Relaxed crystal structures

BiAs3 (R-3m), relaxed in r2SCAN+rVV10:
{"group": "R-3m", "cell": {"a": 7.939, "c": 11.53}, "sites": [["Bi", "6c", 0, 0, 0.2398], ["As", "18h", 0.1573, 0.8427, 0.5535]]}

SiAsH (I-4), relaxed in r2SCAN+rVV10:
{"group": "I-4", "cell": {"a": 8.636, "c": 5.717}, "sites": [["Si", "8g", 0.2145, 0.8863, 0.2981], ["As", "8g", 0.3968, 0.823, 1.0049], ["H", "8g", 0.0821, 0.9274, 0.1452]]}

SiAsH (R3c), relaxed in r2SCAN+rVV10:
{"group": "R3c", "cell": {"a": 10.555, "c": 10.216}, "sites": [["Si", "18b", 0.2867, 0.2411, 0.971], ["As", "18b", 0.429, 0.2971, 0.5158], ["H", "18b", 0.1487, 0.1407, 0.9]]}
